Relaxed surfaces of CaCd2I6Si2F8 (P-3)

Miller indices refer to the conventional cell with roughly a = 7.5 Å, c = 11.7 Å. A slab's termination, or an adsorbate's site, needn't be the most stable one. Unless it was free, the lattice is the bulk crystal's, which may come from another functional.

A (0001) slab (1 Ca, 2 Cd, 8 F, 6 I and 2 Si atoms), relaxed in r2SCAN with the first 7 atoms held:
19
Lattice="7.5315 0 0 -3.7658 6.5225 0 0 0 23.9499" pbc="T T F"
F 2.939 0.957 9.593
F 5.233 2.067 9.593
F 3.125 3.499 9.593
F 0 4.348 10.181
I 4.929 0.01 12.955
I 1.31 2.249 12.955
I 5.058 4.263 12.955
F 3.766 2.174 7.509
F 0.636 3.023 8.096
F -1.466 4.46 8.096
F 0.829 5.562 8.096
Si 0 4.348 8.624
Si 3.766 2.174 9.066
Ca 0 0 14.699
Cd 3.766 2.174 14.713
Cd 0 4.348 14.68
I -1.297 2.259 16.44
I 2.458 4.27 16.44
I -1.161 6.516 16.44

A (0001) slab (1 Ca, 2 Cd, 8 F, 6 I and 2 Si atoms), relaxed in r2SCAN:
19
Lattice="7.5315 0 0 -3.7658 6.5225 0 0 0 29.3954" pbc="T T F"
F 3.766 2.174 7.626
Si 3.766 2.174 9.186
F 2.97 0.936 9.702
F 5.236 2.104 9.702
F 3.091 3.483 9.702
I 1.301 2.255 12.955
I -2.463 4.269 12.955
I 1.163 6.521 12.955
Ca 0 0 14.698
Cd 3.766 2.174 14.699
Cd 0 4.348 14.697
I 2.603 0.001 16.441
I 6.229 2.254 16.441
I 2.465 4.268 16.441
F 0.674 3.04 19.693
F -1.471 4.419 19.693
F 0.796 5.587 19.693
Si 0 4.348 20.209
F 0 4.348 21.769

A (2-1-13) slab (4 Ca, 8 Cd, 32 F, 24 I and 8 Si atoms), relaxed in r2SCAN:
76
Lattice="13.045 0 0 6.5225 16.2674 0 0 0 27.7128" pbc="T T F"
F 2.222 0.25 7.8
F 1.211 2.398 8.713
F 3.736 2.056 8.779
Si 2.351 1.35 8.896
I 15.505 10.401 9.436
I 6.544 6.949 9.45
I 10.964 10.567 9.545
I 15.255 6.208 9.611
I 10.721 6.462 9.62
F 11.017 15.332 9.621
Ca 13.159 8.438 9.965
F 14.986 14.091 10.161
F 2.218 0.692 10.31
Cd 8.819 8.886 10.324
Cd 4.689 9.012 10.345
I 6.779 10.93 10.355
F 13.773 16.156 11.023
Si 10.911 14.829 11.097
F 16.299 16.003 11.225
F 9.567 14.052 11.278
Si 14.973 15.183 11.271
F 12.106 13.867 11.397
F 10.957 16.041 12.074
I 8.735 3.743 12.186
I 12.997 3.705 12.156
F 17.28 13.141 12.243
I 4.316 3.708 12.254
Cd 10.902 5.801 12.524
Cd 15.177 5.778 12.472
Ca 6.521 5.931 12.481
F 14.815 14.522 12.678
I 13.041 7.888 12.993
I 4.256 8.038 13.01
F 9.195 11.6 13.006
I 8.824 8.009 13.069
F 15.856 11.582 13.663
Si 17.105 12.523 13.669
F 7.714 13.572 13.686
F 5.331 11.694 14.027
Si 8.985 12.742 14.044
F 10.234 13.683 14.05
I 10.744 0.989 14.644
I 2.267 0.959 14.703
I 6.526 1.11 14.72
F 16.895 13.665 14.707
F 11.275 10.744 15.035
Ca 13.047 3.067 15.232
Cd 4.39 3.22 15.241
Cd 8.666 3.197 15.188
I 2.206 5.29 15.459
I 10.832 5.255 15.527
F 8.81 12.124 15.47
I 6.571 5.293 15.557
F 15.133 9.224 15.639
F 13.984 11.399 16.316
Si 11.117 10.082 16.442
F 16.523 11.213 16.435
F 9.791 9.263 16.488
Si 15.179 10.436 16.616
F 12.317 9.109 16.69
Cd 10.749 0.112 17.389
F 4.305 8.306 17.402
I 6.266 14.335 17.358
Cd 8.356 16.254 17.368
F 11.104 11.174 17.551
Ca 6.409 0.56 17.748
I 8.846 2.536 18.093
I 4.312 2.79 18.102
F 15.073 9.934 18.092
I 15.126 14.698 18.168
I 13.024 2.049 18.262
I 10.585 14.865 18.277
Si 4.172 7.648 18.817
F 2.787 6.942 18.934
F 5.312 6.6 19
F 4.301 8.748 19.912
